Relaxed structures from a DFT study of O2 adsorbed on Rh(111) precovered with 1.3 acac per nm²

They can include metastable forms and reference structures, such as a clean host or a free molecule. Learned potentials proposed many of the starting structures, and made any amorphous part.

A slab (C10H14O6Rh100), relaxed in rev-vdW-DF2 with the first 50 atoms held:
130
Lattice="13.4753 0 0 -6.7377 11.67 0 0 0 25" pbc="T T F"
Rh 0 1.556 6
Rh 2.695 1.556 6
Rh 5.39 1.556 6
Rh 8.085 1.556 6
Rh 10.78 1.556 6
Rh -1.347 3.89 6
Rh 1.348 3.89 6
Rh 4.043 3.89 6
Rh 6.738 3.89 6
Rh 9.433 3.89 6
Rh -2.695 6.224 6
Rh 0 6.224 6
Rh 2.695 6.224 6
Rh 5.39 6.224 6
Rh 8.085 6.224 6
Rh -4.043 8.558 6
Rh -1.347 8.558 6
Rh 1.348 8.558 6
Rh 4.043 8.558 6
Rh 6.738 8.558 6
Rh -5.39 10.892 6
Rh -2.695 10.892 6
Rh 0 10.892 6
Rh 2.695 10.892 6
Rh 5.39 10.892 6
Rh 1.348 0.778 8.2
Rh 4.043 0.778 8.2
Rh 6.738 0.778 8.2
Rh 9.433 0.778 8.2
Rh 12.128 0.778 8.2
Rh 0 3.112 8.2
Rh 2.695 3.112 8.2
Rh 5.39 3.112 8.2
Rh 8.085 3.112 8.2
Rh 10.78 3.112 8.2
Rh -1.347 5.446 8.2
Rh 1.348 5.446 8.2
Rh 4.043 5.446 8.2
Rh 6.738 5.446 8.2
Rh 9.433 5.446 8.2
Rh -2.695 7.78 8.2
Rh 0 7.78 8.2
Rh 2.695 7.78 8.2
Rh 5.39 7.78 8.2
Rh 8.085 7.78 8.2
Rh -4.043 10.114 8.2
Rh -1.347 10.114 8.2
Rh 1.348 10.114 8.2
Rh 4.043 10.114 8.2
Rh 6.738 10.114 8.2
Rh 1.344 2.335 10.348
Rh 4.043 2.34 10.347
Rh 6.741 2.34 10.348
Rh -1.349 6.997 10.348
Rh 2.703 9.333 10.349
Rh -4.042 11.664 10.346
Rh 8.085 0.002 10.352
Rh 10.789 0.01 10.387
Rh 9.437 2.342 10.37
Rh 12.112 2.322 10.364
Rh -0.002 4.663 10.351
Rh 2.694 4.687 10.376
Rh 5.399 4.678 10.354
Rh 8.109 4.67 10.42
Rh 10.782 4.662 10.357
Rh 1.327 6.983 10.401
Rh 4.041 7 10.358
Rh 6.746 7.004 10.378
Rh 9.43 6.978 10.393
Rh -2.692 9.329 10.356
Rh 0.022 9.321 10.389
Rh 5.392 9.308 10.428
Rh 8.083 9.325 10.357
Rh -6.725 11.648 10.387
Rh -1.374 11.654 10.396
Rh 0.011 1.581 12.516
Rh 2.705 1.611 12.509
Rh 5.387 1.58 12.525
Rh 8.051 1.556 12.511
Rh -1.321 3.877 12.545
Rh 1.362 3.891 12.513
Rh 4.053 3.898 12.522
Rh 6.718 3.879 12.524
Rh 5.381 6.21 12.511
Rh -2.677 6.299 12.534
Rh -4.029 8.573 12.533
Rh -1.315 8.604 12.51
Rh -0.011 10.912 12.527
Rh 2.682 10.939 12.519
Rh 5.399 10.902 12.523
Rh 10.791 1.558 12.599
Rh -0.039 6.228 12.591
Rh 2.682 6.202 12.605
Rh 8.092 6.23 12.582
Rh 1.368 8.62 12.603
Rh 4.017 8.596 12.587
Rh -2.714 10.923 12.607
Rh -5.385 10.979 12.555
Rh 9.447 3.883 12.689
Rh 6.742 8.572 12.711
O 2.698 8.302 14.216
O -1.486 5.923 14.261
O -4.179 10.592 14.256
C -1.693 4.57 14.495
O 2.68 6.889 14.457
C -4.371 9.235 14.493
O 10.528 1.863 14.608
C 10.325 4.267 14.636
O 7.883 6.52 14.606
C 7.65 8.919 14.656
C 9.801 2.944 14.818
C 7.137 7.59 14.828
H 9.725 5.084 15.059
H 7.063 9.726 15.115
H 7.96 1.889 15.213
H 0.307 4.242 15.242
H 5.289 6.524 15.177
H -2.356 8.908 15.207
H -0.836 2.89 15.55
C -0.73 3.982 15.502
C -3.391 8.664 15.493
C 8.534 2.743 15.609
H 7.905 3.644 15.609
C 5.873 7.353 15.61
H -3.494 7.575 15.564
H 5.237 8.246 15.659
H -0.952 4.407 16.499
H -3.589 9.112 16.485
H 8.812 2.497 16.649
H 6.157 7.052 16.634

A slab (C10H14O6Rh100), relaxed in rev-vdW-DF2 with the first 50 atoms held:
130
Lattice="13.4753 0 0 -6.7377 11.67 0 0 0 25" pbc="T T F"
Rh 0 1.556 6
Rh 2.695 1.556 6
Rh 5.39 1.556 6
Rh 8.085 1.556 6
Rh 10.78 1.556 6
Rh -1.347 3.89 6
Rh 1.348 3.89 6
Rh 4.043 3.89 6
Rh 6.738 3.89 6
Rh 9.433 3.89 6
Rh -2.695 6.224 6
Rh 0 6.224 6
Rh 2.695 6.224 6
Rh 5.39 6.224 6
Rh 8.085 6.224 6
Rh -4.043 8.558 6
Rh -1.347 8.558 6
Rh 1.348 8.558 6
Rh 4.043 8.558 6
Rh 6.738 8.558 6
Rh -5.39 10.892 6
Rh -2.695 10.892 6
Rh 0 10.892 6
Rh 2.695 10.892 6
Rh 5.39 10.892 6
Rh 1.348 0.778 8.2
Rh 4.043 0.778 8.2
Rh 6.738 0.778 8.2
Rh 9.433 0.778 8.2
Rh 12.128 0.778 8.2
Rh 0 3.112 8.2
Rh 2.695 3.112 8.2
Rh 5.39 3.112 8.2
Rh 8.085 3.112 8.2
Rh 10.78 3.112 8.2
Rh -1.347 5.446 8.2
Rh 1.348 5.446 8.2
Rh 4.043 5.446 8.2
Rh 6.738 5.446 8.2
Rh 9.433 5.446 8.2
Rh -2.695 7.78 8.2
Rh 0 7.78 8.2
Rh 2.695 7.78 8.2
Rh 5.39 7.78 8.2
Rh 8.085 7.78 8.2
Rh -4.043 10.114 8.2
Rh -1.347 10.114 8.2
Rh 1.348 10.114 8.2
Rh 4.043 10.114 8.2
Rh 6.738 10.114 8.2
Rh 9.428 2.342 10.329
Rh 5.387 4.661 10.348
Rh 4.034 6.996 10.345
Rh -0.003 0.005 10.353
Rh 2.703 0.01 10.387
Rh 8.086 0.014 10.373
Rh 10.751 0.005 10.419
Rh 1.346 2.339 10.368
Rh 4.024 2.319 10.367
Rh 6.735 2.334 10.358
Rh 12.112 2.331 10.378
Rh 0.013 4.662 10.414
Rh 2.693 4.66 10.354
Rh 8.084 4.673 10.357
Rh 10.774 4.665 10.381
Rh -1.338 6.998 10.379
Rh 1.342 6.974 10.395
Rh 6.706 6.988 10.399
Rh 9.431 7.002 10.353
Rh -5.384 9.337 10.353
Rh -2.671 9.32 10.389
Rh 0.004 9.331 10.358
Rh 2.691 9.338 10.352
Rh 5.386 9.342 10.351
Rh -1.33 11.655 10.389
Rh -0.001 1.539 12.512
Rh 5.393 1.576 12.516
Rh -1.342 3.899 12.522
Rh 4.069 3.877 12.54
Rh 6.73 3.916 12.497
Rh -2.735 6.22 12.52
Rh 8.075 6.239 12.528
Rh 2.721 6.293 12.533
Rh -4.051 8.563 12.526
Rh 1.358 8.561 12.532
Rh 4.075 8.598 12.502
Rh 6.752 8.574 12.531
Rh -5.394 10.874 12.525
Rh -2.69 10.886 12.521
Rh 5.403 10.88 12.527
Rh 2.705 1.544 12.604
Rh 10.823 1.546 12.6
Rh 8.105 1.622 12.579
Rh 9.439 3.901 12.599
Rh 0.01 6.229 12.582
Rh 5.374 6.238 12.607
Rh 2.674 10.888 12.597
Rh 0.004 10.978 12.561
Rh 1.367 3.881 12.687
Rh -1.345 8.566 12.721
O 8.997 2.624 14.206
O 3.913 5.907 14.263
O 1.208 10.579 14.258
O 10.221 1.917 14.441
C 3.697 4.554 14.494
C 1.014 9.224 14.495
O 2.424 1.857 14.609
C 2.237 4.264 14.635
O -0.204 6.509 14.609
C -0.44 8.909 14.664
C 1.7 2.943 14.811
C -0.949 7.579 14.832
H 1.642 5.084 15.059
H -1.025 9.715 15.127
H -0.16 1.906 15.174
H 5.697 4.186 15.228
H -2.769 6.485 15.213
H 3.029 8.903 15.209
C 4.655 3.952 15.497
C 1.995 8.654 15.495
C 0.42 2.751 15.583
H 4.526 2.863 15.551
H -0.202 3.657 15.581
C -2.208 7.34 15.626
H 1.896 7.564 15.562
H -2.857 8.225 15.649
H 4.451 4.388 16.493
H 1.795 9.099 16.487
H 0.677 2.494 16.626
H -1.919 7.075 16.659

A slab (C10H14O6Rh100), relaxed in rev-vdW-DF2 with the first 50 atoms held:
130
Lattice="13.4753 0 0 -6.7377 11.67 0 0 0 25" pbc="T T F"
Rh 0 1.556 6
Rh 2.695 1.556 6
Rh 5.39 1.556 6
Rh 8.085 1.556 6
Rh 10.78 1.556 6
Rh -1.347 3.89 6
Rh 1.348 3.89 6
Rh 4.043 3.89 6
Rh 6.738 3.89 6
Rh 9.433 3.89 6
Rh -2.695 6.224 6
Rh 0 6.224 6
Rh 2.695 6.224 6
Rh 5.39 6.224 6
Rh 8.085 6.224 6
Rh -4.043 8.558 6
Rh -1.347 8.558 6
Rh 1.348 8.558 6
Rh 4.043 8.558 6
Rh 6.738 8.558 6
Rh -5.39 10.892 6
Rh -2.695 10.892 6
Rh 0 10.892 6
Rh 2.695 10.892 6
Rh 5.39 10.892 6
Rh 1.348 0.778 8.2
Rh 4.043 0.778 8.2
Rh 6.738 0.778 8.2
Rh 9.433 0.778 8.2
Rh 12.128 0.778 8.2
Rh 0 3.112 8.2
Rh 2.695 3.112 8.2
Rh 5.39 3.112 8.2
Rh 8.085 3.112 8.2
Rh 10.78 3.112 8.2
Rh -1.347 5.446 8.2
Rh 1.348 5.446 8.2
Rh 4.043 5.446 8.2
Rh 6.738 5.446 8.2
Rh 9.433 5.446 8.2
Rh -2.695 7.78 8.2
Rh 0 7.78 8.2
Rh 2.695 7.78 8.2
Rh 5.39 7.78 8.2
Rh 8.085 7.78 8.2
Rh -4.043 10.114 8.2
Rh -1.347 10.114 8.2
Rh 1.348 10.114 8.2
Rh 4.043 10.114 8.2
Rh 6.738 10.114 8.2
Rh 4.042 2.332 10.347
Rh 5.389 4.67 10.346
Rh -0.001 9.33 10.348
Rh 4.049 11.658 10.331
Rh 1.358 2.328 10.41
Rh 6.718 2.317 10.395
Rh 9.447 2.319 10.38
Rh 12.127 2.313 10.383
Rh 0.019 4.649 10.366
Rh -2.689 4.666 10.351
Rh 2.69 4.673 10.369
Rh 8.089 4.666 10.351
Rh -4.041 7.022 10.387
Rh -1.346 6.994 10.354
Rh 1.347 6.994 10.358
Rh 4.018 6.994 10.386
Rh 6.737 7.008 10.353
Rh -5.383 9.342 10.375
Rh -2.686 9.308 10.41
Rh 2.681 9.325 10.392
Rh 5.385 9.333 10.358
Rh -6.726 11.648 10.42
Rh -4.042 11.661 10.357
Rh -1.345 11.661 10.354
Rh 1.364 11.663 10.383
Rh 0.007 1.565 12.521
Rh 2.709 1.626 12.543
Rh 8.061 1.581 12.527
Rh -1.363 3.915 12.524
Rh 4.078 3.936 12.497
Rh 6.744 3.917 12.522
Rh 9.419 3.913 12.523
Rh -2.71 6.208 12.514
Rh -0.026 6.211 12.547
Rh 5.404 6.234 12.523
Rh 8.072 6.217 12.528
Rh 4.044 8.535 12.511
Rh 6.715 8.547 12.516
Rh 1.348 8.63 12.545
Rh -2.672 10.895 12.534
Rh 0.023 10.934 12.509
Rh 5.376 1.578 12.61
Rh 10.777 1.616 12.61
Rh 1.325 3.901 12.59
Rh -4.025 8.547 12.6
Rh -1.311 8.564 12.587
Rh 2.725 10.934 12.594
Rh 5.369 10.899 12.582
Rh 2.682 6.233 12.707
Rh -5.383 10.896 12.704
O 4.052 11.165 14.214
O 3.924 1.251 14.256
O 0.142 8.252 14.262
O 10.836 0.911 14.449
C 0.339 6.899 14.498
C -3.019 11.566 14.492
O 1.563 4.186 14.601
O -4.272 8.864 14.605
C -4.477 11.266 14.646
C 1.795 6.584 14.655
C 2.304 5.253 14.829
C -5.003 9.942 14.822
H 1.679 0.413 15.096
H 2.382 7.392 15.114
H 4.11 4.143 15.23
H -1.667 6.587 15.237
H 6.639 8.877 15.209
H -1.01 11.209 15.207
H -0.539 5.226 15.55
C -0.633 6.319 15.502
H -2.167 9.884 15.548
C -2.049 10.973 15.489
C 3.562 5.014 15.624
H 4.222 5.891 15.632
C 7.212 9.726 15.62
H 6.572 10.617 15.643
H -0.411 6.741 16.5
H -2.243 11.413 16.485
H 3.271 4.774 16.663
H 7.5 9.459 16.652

A slab (C10H14O6Rh100), relaxed in rev-vdW-DF2 with the first 50 atoms held:
130
Lattice="13.4753 0 0 -6.7377 11.67 0 0 0 25" pbc="T T F"
Rh 0 1.556 6
Rh 2.695 1.556 6
Rh 5.39 1.556 6
Rh 8.085 1.556 6
Rh 10.78 1.556 6
Rh -1.347 3.89 6
Rh 1.348 3.89 6
Rh 4.043 3.89 6
Rh 6.738 3.89 6
Rh 9.433 3.89 6
Rh -2.695 6.224 6
Rh 0 6.224 6
Rh 2.695 6.224 6
Rh 5.39 6.224 6
Rh 8.085 6.224 6
Rh -4.043 8.558 6
Rh -1.347 8.558 6
Rh 1.348 8.558 6
Rh 4.043 8.558 6
Rh 6.738 8.558 6
Rh -5.39 10.892 6
Rh -2.695 10.892 6
Rh 0 10.892 6
Rh 2.695 10.892 6
Rh 5.39 10.892 6
Rh 1.348 0.778 8.2
Rh 4.043 0.778 8.2
Rh 6.738 0.778 8.2
Rh 9.433 0.778 8.2
Rh 12.128 0.778 8.2
Rh 0 3.112 8.2
Rh 2.695 3.112 8.2
Rh 5.39 3.112 8.2
Rh 8.085 3.112 8.2
Rh 10.78 3.112 8.2
Rh -1.347 5.446 8.2
Rh 1.348 5.446 8.2
Rh 4.043 5.446 8.2
Rh 6.738 5.446 8.2
Rh 9.433 5.446 8.2
Rh -2.695 7.78 8.2
Rh 0 7.78 8.2
Rh 2.695 7.78 8.2
Rh 5.39 7.78 8.2
Rh 8.085 7.78 8.2
Rh -4.043 10.114 8.2
Rh -1.347 10.114 8.2
Rh 1.348 10.114 8.2
Rh 4.043 10.114 8.2
Rh 6.738 10.114 8.2
Rh 5.391 4.66 10.346
Rh -4.039 7.006 10.35
Rh 4.039 7.003 10.345
Rh 6.74 7.004 10.348
Rh 2.703 -0.001 10.377
Rh 1.363 2.315 10.383
Rh 4.046 2.321 10.355
Rh 6.742 2.324 10.351
Rh 9.447 2.325 10.377
Rh 12.12 2.328 10.376
Rh 2.712 4.649 10.385
Rh -2.695 4.669 10.353
Rh 0.008 4.675 10.387
Rh 8.059 4.65 10.398
Rh -1.343 7.006 10.368
Rh 1.331 6.99 10.369
Rh -5.383 9.345 10.355
Rh -2.673 9.337 10.418
Rh 0.004 9.329 10.359
Rh 2.689 9.331 10.361
Rh 5.385 9.343 10.359
Rh -1.346 11.641 10.397
Rh 1.359 11.659 10.373
Rh 4.021 11.654 10.364
Rh 6.724 11.666 10.376
Rh 0.018 1.58 12.522
Rh 5.401 1.565 12.53
Rh 8.095 1.611 12.507
Rh -1.346 3.904 12.527
Rh 1.361 3.89 12.519
Rh 9.42 3.916 12.53
Rh -2.727 6.217 12.511
Rh 2.704 6.24 12.514
Rh 8.082 6.246 12.525
Rh 5.402 6.274 12.508
Rh -4.066 8.549 12.523
Rh 4.059 8.525 12.504
Rh 6.744 8.566 12.524
Rh -5.427 10.883 12.516
Rh 0.024 10.953 12.531
Rh 10.795 1.624 12.602
Rh 6.715 3.918 12.607
Rh 4.047 3.969 12.555
Rh 0.009 6.215 12.601
Rh 1.373 8.544 12.562
Rh -2.687 10.892 12.583
Rh 5.378 10.903 12.579
Rh 2.705 1.565 12.719
Rh -1.345 8.537 12.673
Rh 2.699 10.905 12.707
O 4.18 11.201 14.234
O 5.256 3.583 14.258
O 1.104 10.565 14.298
O 10.885 0.937 14.456
C 5.061 2.225 14.493
C 0.928 9.213 14.518
O -0.276 6.485 14.618
C -0.525 8.882 14.64
O -2.91 11.184 14.608
C 3.606 1.916 14.66
C 3.086 0.589 14.824
C -1.016 7.549 14.835
H 3.023 2.726 15.119
H -1.139 9.689 15.065
H 7.078 1.893 15.202
H -2.834 6.453 15.231
H -5.489 11.185 15.189
H 2.928 8.924 15.287
C 6.043 1.648 15.488
C 1.894 8.636 15.53
C 1.819 0.36 15.609
H 5.939 0.558 15.553
H 1.178 1.251 15.636
C -2.287 7.328 15.617
H 1.813 7.542 15.565
H -2.937 8.213 15.598
H 5.848 2.091 16.483
H 1.651 9.046 16.528
H 2.098 0.086 16.643
H -2.009 7.108 16.663
